Relaxed structures: amorphous Mg0.5Y0.5O1.07N0.12 on 4H-SiC

The learned potential PET-MAD made the insulator by melting and quenching. DFT then relaxed each cell, the stacks only partly.

A periodic stack with two interfaces, and hydrogen caps where the channel is cut (C120H24Mg25N7O64Si120Y25), relaxed in r2SCAN:
385
Lattice="9.2284 5.328 0 -9.2284 5.328 0 0 0 46.9549" pbc="T T T"
Si -9.198 5.332 0.019
Si -6.155 5.286 0.049
Si 3.067 5.303 -0.003
Si 1.528 7.991 0.015
Si 4.603 7.974 -0.003
Si -1.546 2.635 0.086
C -4.608 4.413 0.622
C -1.533 4.422 0.608
C 1.522 4.424 0.6
C 4.607 4.404 0.58
C -6.186 7.083 0.594
C -3.076 7.062 0.595
C -0.002 7.064 0.57
C 3.067 7.088 0.616
C 6.133 7.06 0.595
C -1.532 9.74 0.564
C -0.005 1.765 0.661
C 1.536 9.744 0.659
Si 0.003 1.774 2.532
Si 3.069 1.776 2.499
Si -4.609 4.436 2.508
Si -1.535 4.444 2.502
Si 1.533 4.436 2.502
Si 4.618 4.433 2.483
Si -3.076 7.096 2.486
Si -0.002 7.092 2.492
Si 3.077 7.102 2.51
Si 6.145 7.09 2.5
Si -1.542 9.762 2.482
Si 1.537 9.762 2.529
C -1.538 0.888 3.142
C 1.538 0.888 3.142
C -6.152 3.552 3.142
C -3.076 3.552 3.142
C 0 3.552 3.142
C 3.076 3.552 3.142
C 6.152 3.552 3.142
C -4.614 6.216 3.142
C -1.538 6.216 3.142
C 1.538 6.216 3.142
C 4.614 6.216 3.142
C 0 8.88 3.142
Si -1.538 0.888 5.036
Si 1.538 0.888 5.036
Si -6.152 3.552 5.036
Si -3.076 3.552 5.036
Si 0 3.552 5.036
Si 3.076 3.552 5.036
Si 6.152 3.552 5.036
Si -4.614 6.216 5.036
Si -1.538 6.216 5.036
Si 1.538 6.216 5.036
Si 4.614 6.216 5.036
Si 0 8.88 5.036
C -3.076 1.776 5.666
C 0 1.776 5.666
C 3.076 1.776 5.666
C -7.69 4.44 5.666
C -4.614 4.44 5.666
C -1.538 4.44 5.666
C 1.538 4.44 5.666
C 4.614 4.44 5.666
C 7.69 4.44 5.666
C -3.076 7.104 5.666
C 0 7.104 5.666
C 3.076 7.104 5.666
Si -3.076 1.776 7.554
Si 0 1.776 7.554
Si 3.076 1.776 7.554
Si -7.69 4.44 7.554
Si -4.614 4.44 7.554
Si -1.538 4.44 7.554
Si 1.538 4.44 7.554
Si 4.614 4.44 7.554
Si 7.69 4.44 7.554
Si -3.076 7.104 7.554
Si 0 7.104 7.554
Si 3.076 7.104 7.554
C 0 0 8.178
C -4.614 2.664 8.178
C -1.538 2.664 8.178
C 1.538 2.664 8.178
C 4.614 2.664 8.178
C -6.152 5.328 8.178
C -3.076 5.328 8.178
C 0 5.328 8.178
C 3.076 5.328 8.178
C 6.152 5.328 8.178
C -1.538 7.992 8.178
C 1.538 7.992 8.178
Si 0 0 10.071
Si -4.614 2.664 10.071
Si -1.538 2.664 10.071
Si 1.538 2.664 10.071
Si 4.614 2.664 10.071
Si -6.152 5.328 10.071
Si -3.076 5.328 10.071
Si 0 5.328 10.071
Si 3.076 5.328 10.071
Si 6.152 5.328 10.071
Si -1.538 7.992 10.071
Si 1.538 7.992 10.071
C -3.076 1.776 10.702
C 0 1.776 10.702
C 3.076 1.776 10.702
C -7.69 4.44 10.702
C -4.614 4.44 10.702
C -1.538 4.44 10.702
C 1.538 4.44 10.702
C 4.614 4.44 10.702
C 7.69 4.44 10.702
C -3.076 7.104 10.702
C 0 7.104 10.702
C 3.076 7.104 10.702
H -3.076 1.776 11.772
H 0 1.776 11.772
H 3.076 1.776 11.772
H -7.69 4.44 11.772
H -4.614 4.44 11.772
H -1.538 4.44 11.772
H 1.538 4.44 11.772
H 4.614 4.44 11.772
H 7.69 4.44 11.772
H -3.076 7.104 11.772
H 0 7.104 11.772
H 3.076 7.104 11.772
H -3.076 1.776 15.632
H 0 1.776 15.632
H 3.076 1.776 15.632
H -7.69 4.44 15.632
H -4.614 4.44 15.632
H -1.538 4.44 15.632
H 1.538 4.44 15.632
H 4.614 4.44 15.632
H 7.69 4.44 15.632
H -3.076 7.104 15.632
H 0 7.104 15.632
H 3.076 7.104 15.632
C -3.076 1.776 16.702
C 0 1.776 16.702
C 3.076 1.776 16.702
C -7.69 4.44 16.702
C -4.614 4.44 16.702
C -1.538 4.44 16.702
C 1.538 4.44 16.702
C 4.614 4.44 16.702
C 7.69 4.44 16.702
C -3.076 7.104 16.702
C 0 7.104 16.702
C 3.076 7.104 16.702
Si 0 0 17.333
Si -4.614 2.664 17.333
Si -1.538 2.664 17.333
Si 1.538 2.664 17.333
Si 4.614 2.664 17.333
Si -6.152 5.328 17.333
Si -3.076 5.328 17.333
Si 0 5.328 17.333
Si 3.076 5.328 17.333
Si 6.152 5.328 17.333
Si -1.538 7.992 17.333
Si 1.538 7.992 17.333
C 0 0 19.227
C -4.614 2.664 19.227
C -1.538 2.664 19.227
C 1.538 2.664 19.227
C 4.614 2.664 19.227
C -6.152 5.328 19.227
C -3.076 5.328 19.227
C 0 5.328 19.227
C 3.076 5.328 19.227
C 6.152 5.328 19.227
C -1.538 7.992 19.227
C 1.538 7.992 19.227
Si -3.076 1.776 19.85
Si 0 1.776 19.85
Si 3.076 1.776 19.85
Si -7.69 4.44 19.85
Si -4.614 4.44 19.85
Si -1.538 4.44 19.85
Si 1.538 4.44 19.85
Si 4.614 4.44 19.85
Si 7.69 4.44 19.85
Si -3.076 7.104 19.85
Si 0 7.104 19.85
Si 3.076 7.104 19.85
C -3.076 1.776 21.738
C 0 1.776 21.738
C 3.076 1.776 21.738
C -7.69 4.44 21.738
C -4.614 4.44 21.738
C -1.538 4.44 21.738
C 1.538 4.44 21.738
C 4.614 4.44 21.738
C 7.69 4.44 21.738
C -3.076 7.104 21.738
C 0 7.104 21.738
C 3.076 7.104 21.738
Si -1.538 0.888 22.369
Si 1.538 0.888 22.369
Si -6.152 3.552 22.369
Si -3.076 3.552 22.369
Si 0 3.552 22.369
Si 3.076 3.552 22.369
Si 6.152 3.552 22.369
Si -4.614 6.216 22.369
Si -1.538 6.216 22.369
Si 1.538 6.216 22.369
Si 4.614 6.216 22.369
Si 0 8.88 22.369
C -1.538 0.888 24.262
C 1.538 0.888 24.262
C -6.152 3.552 24.262
C -3.076 3.552 24.262
C 0 3.552 24.262
C 3.076 3.552 24.262
C 6.152 3.552 24.262
C -4.614 6.216 24.262
C -1.538 6.216 24.262
C 1.538 6.216 24.262
C 4.614 6.216 24.262
C 0 8.88 24.262
Si -0.006 1.774 24.885
Si -7.682 4.442 24.904
Si -4.609 4.439 24.896
Si 1.546 4.445 24.901
Si -1.543 4.453 24.897
Si 4.617 4.451 24.894
Si -6.147 7.105 24.899
Si -3.081 7.109 24.91
Si 0.003 7.107 24.909
Si 3.079 7.105 24.898
Si 6.149 7.104 24.894
Si -1.538 9.766 24.887
C -3.079 1.794 26.781
C -0.022 1.788 26.781
C 3.088 1.796 26.797
C -4.595 4.447 26.783
C -7.66 4.466 26.821
C -1.545 4.495 26.807
C 1.565 4.457 26.817
C 4.632 4.492 26.776
C -3.094 7.138 26.828
C 0.014 7.122 26.831
C 3.084 7.124 26.791
C -1.527 9.77 26.767
Si -4.606 2.673 27.443
Si -1.573 2.709 27.368
Si 1.533 2.657 27.376
Si 4.594 2.747 27.435
Si 0.023 5.337 27.422
Si -6.092 5.356 27.441
Si -3.113 5.371 27.441
Si 3.12 5.371 27.436
Si 6.188 5.353 27.428
Si -1.545 8.013 27.434
Si 1.574 8.013 27.439
Si -0.003 10.653 27.371
O 1.438 2.611 29.008
O -1.626 2.843 29.004
O 6.293 5.322 29.045
O -0.028 10.609 29.041
O 4.519 2.947 29.057
O -5.932 5.329 29.078
O 0.065 5.298 29.1
O -3.231 5.405 29.139
O 3.192 5.436 29.117
O -1.543 8.024 29.084
O 1.636 8.019 29.108
O 4.569 7.999 29.068
Mg -4.595 4.189 30.242
Mg 7.656 4.442 30.231
Y -0.244 1.78 30.283
Mg 4.909 4.753 30.298
Y 1.871 4.184 30.41
Y -1.678 4.518 30.439
Mg 3.295 7.141 30.359
Y 0.029 7.182 30.427
Y -7.51 4.699 30.453
Y -3.811 7.242 30.694
O 6.267 3.686 31.407
O -6.029 3.538 31.496
O -0.003 3.693 31.544
O 1.397 1.237 31.595
O 4.614 6.219 31.628
O -1.781 6.404 31.642
O 3.451 3.573 31.748
O 7.792 6.007 31.671
O 1.764 6.263 31.7
N 0.096 8.984 31.672
O -3.095 3.74 31.906
O -4.73 6.093 32.369
Mg -1.591 8.468 32.748
Mg 2.8 1.847 32.844
Y 6.329 6.991 32.767
Mg 1.479 8.052 32.897
Mg 0.233 0.364 33.048
Y 3.313 5.33 33.135
Mg -5.523 4.398 33.253
Mg 0.072 3.575 33.52
Y -2.816 5.567 33.491
O -7.126 5.468 33.916
O -0.947 1.925 34.119
O 1.989 3.703 34.165
O 2.952 7.951 34.232
O -2.553 7.695 34.257
O 0.18 8.54 34.515
O 5.021 5.694 34.627
O -4.136 4.335 34.82
O -1.022 4.802 34.782
Mg 1.814 9.434 35.277
Y -0.608 6.92 35.73
Y 4.492 7.606 35.75
Y 5.704 3.61 35.847
Mg -1.102 2.784 35.944
Y 1.845 4.06 36.337
Mg -3.334 4.921 36.56
O 1.252 6.11 36.603
O -2.704 6.829 36.717
O -2.812 2.975 36.977
O 3.828 3.297 37.102
O 6.759 4.865 37.245
N 0.537 2.485 37.268
N -7.181 4.429 37.309
Y -0.155 10.372 37.675
O 3.943 7.153 37.804
O -0.451 8.109 37.753
Y -6.209 6.408 37.904
Mg 1.502 7.624 37.873
O -4.392 5.145 38.208
Y 5.951 6.437 38.558
Mg -5.628 3.551 38.837
Y -2.138 7.132 38.761
Mg 4.069 3.964 39.054
O -1.383 5.132 39.114
Mg -2.975 4.02 39.222
Y -0.013 3.367 39.321
O -0.075 0.299 39.649
O 2.168 4.254 39.746
O -4.013 7.831 39.761
O 1.947 8.002 39.78
O -1.977 2.345 39.861
O -6.554 6.459 40.054
N 4.984 5.495 40.393
N -4.49 3.695 40.602
Y 2.847 6.266 40.813
Y -7.798 4.609 40.923
Mg 2.266 2.839 41.166
Y -4.629 5.868 41.17
Mg -3.422 2.158 41.334
Mg -0.863 1.203 41.384
Mg 5.265 3.525 41.512
O 0.417 2.76 41.713
O -0.238 10.143 42.236
O -3.28 7.157 42.407
O 3.519 3.409 42.541
O -6.28 5.304 42.564
O -2.139 1.982 42.779
O 2.389 7.009 42.773
Y -0.341 3.352 43.919
Y 3.097 8.849 43.998
Y -6.312 7.006 44.131
Y -1.187 9.752 44.165
Mg 4.404 4.351 44.425
Mg 1.574 6.262 44.431
Mg -3.025 6.912 44.368
Mg -3.045 1.807 44.508
N 6.141 5.239 45.069
O 1.342 2.683 45.248
O 0.066 5.202 45.167
N -4.657 7.847 45.187
O -1.528 7.893 45.247
O -3.022 5.221 45.25
O 3.006 5.326 45.306
O 1.564 8.001 45.308
O 4.603 7.978 45.276
O -1.55 2.606 45.404
O -6.178 5.208 45.362
O -9.075 5.412 45.352
Si 6.139 5.267 46.816
Si 1.491 2.657 46.939
Si -3.073 5.274 46.867
Si -0.012 5.284 46.869
Si -4.621 7.932 46.883
Si -1.543 7.941 46.911

A periodic stack with two interfaces, and hydrogen caps where the channel is cut (C120H24Mg25N7O64Si120Y25), relaxed in r2SCAN:
385
Lattice="9.2284 5.328 0 -9.2284 5.328 0 0 0 46.6336" pbc="T T T"
Si -1.547 2.671 -0.004
Si 1.557 2.657 0.043
Si -3.1 5.327 0.001
Si -0.013 5.274 0.003
Si 3.073 5.299 0.007
Si -0.034 10.624 -0.004
Si 4.609 2.672 0.117
C -3.085 1.784 0.59
C -0.009 1.766 0.594
C -4.627 4.417 0.601
C -1.562 4.427 0.626
C 1.534 4.422 0.644
C 7.666 4.425 0.603
C -6.162 7.072 0.641
C -0.011 7.077 0.589
C 3.067 7.095 0.589
C 1.512 9.743 0.597
C 4.619 4.457 0.654
C -3.091 7.083 0.655
Si -3.078 1.779 2.498
Si -0.004 1.774 2.508
Si -4.615 4.434 2.501
Si -1.545 4.438 2.515
Si 1.539 4.439 2.522
Si 4.62 4.448 2.523
Si -6.155 7.093 2.524
Si -3.074 7.098 2.521
Si -0.002 7.101 2.49
Si 3.075 7.103 2.499
Si -1.544 9.762 2.494
Si 1.531 9.76 2.502
C -1.538 0.888 3.142
C 1.538 0.888 3.142
C -6.152 3.552 3.142
C -3.076 3.552 3.142
C 0 3.552 3.142
C 3.076 3.552 3.142
C 6.152 3.552 3.142
C -4.614 6.216 3.142
C -1.538 6.216 3.142
C 1.538 6.216 3.142
C 4.614 6.216 3.142
C 0 8.88 3.142
Si -1.538 0.888 5.036
Si 1.538 0.888 5.036
Si -6.152 3.552 5.036
Si -3.076 3.552 5.036
Si 0 3.552 5.036
Si 3.076 3.552 5.036
Si 6.152 3.552 5.036
Si -4.614 6.216 5.036
Si -1.538 6.216 5.036
Si 1.538 6.216 5.036
Si 4.614 6.216 5.036
Si 0 8.88 5.036
C -3.076 1.776 5.666
C 0 1.776 5.666
C 3.076 1.776 5.666
C -7.69 4.44 5.666
C -4.614 4.44 5.666
C -1.538 4.44 5.666
C 1.538 4.44 5.666
C 4.614 4.44 5.666
C 7.69 4.44 5.666
C -3.076 7.104 5.666
C 0 7.104 5.666
C 3.076 7.104 5.666
Si -3.076 1.776 7.554
Si 0 1.776 7.554
Si 3.076 1.776 7.554
Si -7.69 4.44 7.554
Si -4.614 4.44 7.554
Si -1.538 4.44 7.554
Si 1.538 4.44 7.554
Si 4.614 4.44 7.554
Si 7.69 4.44 7.554
Si -3.076 7.104 7.554
Si 0 7.104 7.554
Si 3.076 7.104 7.554
C 0 0 8.178
C -4.614 2.664 8.178
C -1.538 2.664 8.178
C 1.538 2.664 8.178
C 4.614 2.664 8.178
C -6.152 5.328 8.178
C -3.076 5.328 8.178
C 0 5.328 8.178
C 3.076 5.328 8.178
C 6.152 5.328 8.178
C -1.538 7.992 8.178
C 1.538 7.992 8.178
Si 0 0 10.071
Si -4.614 2.664 10.071
Si -1.538 2.664 10.071
Si 1.538 2.664 10.071
Si 4.614 2.664 10.071
Si -6.152 5.328 10.071
Si -3.076 5.328 10.071
Si 0 5.328 10.071
Si 3.076 5.328 10.071
Si 6.152 5.328 10.071
Si -1.538 7.992 10.071
Si 1.538 7.992 10.071
C -3.076 1.776 10.702
C 0 1.776 10.702
C 3.076 1.776 10.702
C -7.69 4.44 10.702
C -4.614 4.44 10.702
C -1.538 4.44 10.702
C 1.538 4.44 10.702
C 4.614 4.44 10.702
C 7.69 4.44 10.702
C -3.076 7.104 10.702
C 0 7.104 10.702
C 3.076 7.104 10.702
H -3.076 1.776 11.772
H 0 1.776 11.772
H 3.076 1.776 11.772
H -7.69 4.44 11.772
H -4.614 4.44 11.772
H -1.538 4.44 11.772
H 1.538 4.44 11.772
H 4.614 4.44 11.772
H 7.69 4.44 11.772
H -3.076 7.104 11.772
H 0 7.104 11.772
H 3.076 7.104 11.772
H -3.076 1.776 15.632
H 0 1.776 15.632
H 3.076 1.776 15.632
H -7.69 4.44 15.632
H -4.614 4.44 15.632
H -1.538 4.44 15.632
H 1.538 4.44 15.632
H 4.614 4.44 15.632
H 7.69 4.44 15.632
H -3.076 7.104 15.632
H 0 7.104 15.632
H 3.076 7.104 15.632
C -3.076 1.776 16.702
C 0 1.776 16.702
C 3.076 1.776 16.702
C -7.69 4.44 16.702
C -4.614 4.44 16.702
C -1.538 4.44 16.702
C 1.538 4.44 16.702
C 4.614 4.44 16.702
C 7.69 4.44 16.702
C -3.076 7.104 16.702
C 0 7.104 16.702
C 3.076 7.104 16.702
Si 0 0 17.333
Si -4.614 2.664 17.333
Si -1.538 2.664 17.333
Si 1.538 2.664 17.333
Si 4.614 2.664 17.333
Si -6.152 5.328 17.333
Si -3.076 5.328 17.333
Si 0 5.328 17.333
Si 3.076 5.328 17.333
Si 6.152 5.328 17.333
Si -1.538 7.992 17.333
Si 1.538 7.992 17.333
C 0 0 19.227
C -4.614 2.664 19.227
C -1.538 2.664 19.227
C 1.538 2.664 19.227
C 4.614 2.664 19.227
C -6.152 5.328 19.227
C -3.076 5.328 19.227
C 0 5.328 19.227
C 3.076 5.328 19.227
C 6.152 5.328 19.227
C -1.538 7.992 19.227
C 1.538 7.992 19.227
Si -3.076 1.776 19.85
Si 0 1.776 19.85
Si 3.076 1.776 19.85
Si -7.69 4.44 19.85
Si -4.614 4.44 19.85
Si -1.538 4.44 19.85
Si 1.538 4.44 19.85
Si 4.614 4.44 19.85
Si 7.69 4.44 19.85
Si -3.076 7.104 19.85
Si 0 7.104 19.85
Si 3.076 7.104 19.85
C -3.076 1.776 21.738
C 0 1.776 21.738
C 3.076 1.776 21.738
C -7.69 4.44 21.738
C -4.614 4.44 21.738
C -1.538 4.44 21.738
C 1.538 4.44 21.738
C 4.614 4.44 21.738
C 7.69 4.44 21.738
C -3.076 7.104 21.738
C 0 7.104 21.738
C 3.076 7.104 21.738
Si -1.538 0.888 22.368
Si 1.538 0.888 22.368
Si -6.152 3.552 22.368
Si -3.076 3.552 22.368
Si 0 3.552 22.368
Si 3.076 3.552 22.368
Si 6.152 3.552 22.368
Si -4.614 6.216 22.368
Si -1.538 6.216 22.368
Si 1.538 6.216 22.368
Si 4.614 6.216 22.368
Si 0 8.88 22.368
C -1.538 0.888 24.262
C 1.538 0.888 24.262
C -6.152 3.552 24.262
C -3.076 3.552 24.262
C 0 3.552 24.262
C 3.076 3.552 24.262
C 6.152 3.552 24.262
C -4.614 6.216 24.262
C -1.538 6.216 24.262
C 1.538 6.216 24.262
C 4.614 6.216 24.262
C 0 8.88 24.262
Si -3.075 1.781 24.885
Si 0.007 1.778 24.893
Si 3.08 1.783 24.88
Si -4.62 4.442 24.921
Si -1.535 4.445 24.906
Si 1.539 4.441 24.888
Si 4.616 4.437 24.879
Si -3.07 7.099 24.909
Si 0.007 7.106 24.894
Si 3.076 7.104 24.885
Si -1.537 9.764 24.889
Si 1.539 9.766 24.901
C -3.063 1.799 26.786
C 0.028 1.785 26.792
C 3.099 1.811 26.753
C -7.687 4.445 26.8
C 4.631 4.441 26.756
C 7.695 4.442 26.782
C -1.516 4.453 26.809
C 1.552 4.453 26.771
C -3.048 7.095 26.82
C 0.031 7.12 26.782
C 3.087 7.1 26.762
C -4.635 4.449 26.856
Si -1.507 2.674 27.381
Si 1.579 2.697 27.4
Si -9.22 5.328 27.408
Si 3.093 5.324 27.385
Si 6.152 5.343 27.355
Si -6.2 5.4 27.414
Si 0.045 5.353 27.416
Si -4.583 8 27.392
Si -1.497 7.99 27.408
Si 1.576 7.995 27.439
Si 4.599 7.969 27.403
Si -3.064 5.314 27.509
O 1.647 2.701 29.046
O 4.666 2.706 29.046
O 3.166 5.308 29.002
O 9.149 5.342 29.042
O 6.128 5.383 29.006
O -6.308 5.613 29.049
O -1.469 2.686 29.059
O 0.076 5.417 29.057
O 1.658 7.912 29.077
O 4.544 7.864 29.086
O -1.392 8.016 29.075
N -3.061 5.24 29.23
Mg -1.32 4.499 29.974
Mg 7.63 4.475 29.96
Mg 4.562 4.469 30.056
Mg 0.225 7.082 30.132
Mg 3.189 2.102 30.204
Y -4.89 4.492 30.175
Mg 2.959 6.806 30.164
Y 0.213 1.786 30.361
Y -3.03 1.788 30.514
Y -2.923 7.069 30.58
O 6.177 3.77 31.105
O 7.868 5.924 31.357
O 3.263 3.677 31.498
O 4.596 6.083 31.505
O -4.915 6.242 31.521
O -0.71 3.632 31.615
O -1.063 6.706 31.606
O -3.87 3.352 31.811
N 1.845 6.892 31.964
O 1.307 1.731 32.285
Y 1.38 4.461 32.261
Y 5.201 4.255 32.89
Y 3.831 7.484 33.116
Y -0.541 0.574 33.327
Y 0.176 7.734 33.299
Y -6.194 6.297 33.358
Y -2.399 3.997 33.464
O 1.203 9.839 33.547
O -1.82 2.084 34.241
O 4.248 2.693 34.18
N 7.175 4.229 34.233
O -4.466 3.866 34.368
O 1.325 4.617 34.432
O 4.494 5.828 34.454
O -1.822 5.873 34.59
Mg 6.382 6.008 35.181
Y -3.296 7.305 35.512
Mg 1.491 9.696 35.513
Y 3.194 4.478 35.565
Mg -0.109 5.585 35.647
O -6.335 5.714 35.586
N 0.713 7.687 35.569
Mg -0.952 9.012 35.836
Mg -4.914 4.441 36.169
O 0.055 10.483 36.724
O 4.192 3.029 36.907
O 6.584 6.353 37.045
O -3.899 5.843 37.172
Mg -6.224 6.808 37.166
O -2.049 8.195 37.207
N -0.456 4.409 37.378
O 2.922 5.743 37.392
Mg 1.813 7.477 37.357
O 3.543 8.554 37.511
Y -0.751 1.999 37.761
O 1.568 2.354 38.135
Y 4.87 6.976 38.126
Y 1.405 4.524 38.523
Y -2.297 5.002 38.463
Y -0.535 9.436 38.627
Y -3.723 8.065 38.669
O -2.593 2.98 39.108
N 0.882 7.854 39.345
O -0.234 0.787 39.639
O 6.807 4.052 39.886
O -2.882 6.471 40.034
O -6.138 5.41 40.206
O 3.96 2.951 40.293
O 4.477 6.942 40.258
Y 2.804 8.575 40.331
Y 1.7 1.815 40.368
O 0.982 3.94 40.513
Mg -3.094 2.57 41.058
Mg -4.641 6.431 41.051
Y 5.031 4.837 41.309
Y -1.485 7.736 41.379
Mg 8.408 5.741 41.485
Mg 1.189 5.37 41.729
O 6.646 6.265 42.148
O 0.787 1.294 42.425
O 3.049 5.241 42.411
O -0.407 9.369 42.383
O -0.446 6.118 42.476
O 2.89 8.498 42.524
O -3.201 8.639 42.56
O -3.033 3.651 42.702
O -4.888 6.375 42.916
Y -7.709 4.579 43.484
Y 3.184 3.35 43.734
Mg -4.616 4.513 43.764
Mg -3.03 1.905 43.911
Mg 7.358 4.295 43.894
Mg -1.632 4.544 43.872
Mg 3.082 6.926 43.898
Mg -3.385 7.156 44.04
Mg 0.093 1.825 44.193
Mg -0.083 6.95 44.245
O -1.494 2.711 44.926
O 6.204 5.488 44.946
N -1.657 7.909 44.874
O 1.523 7.9 44.905
O 4.585 7.945 44.898
O 1.595 2.657 45.015
O -6.195 5.139 44.983
O -0.087 5.179 45.004
O 3.071 5.25 45.011
O -3.13 5.319 44.969
O 9.167 5.348 44.958
O 4.579 2.753 45.135
Si -1.581 7.965 46.549
Si -6.168 5.29 46.608
Si 6.145 5.337 46.583
Si 1.521 7.962 46.601
Si 4.598 7.977 46.581
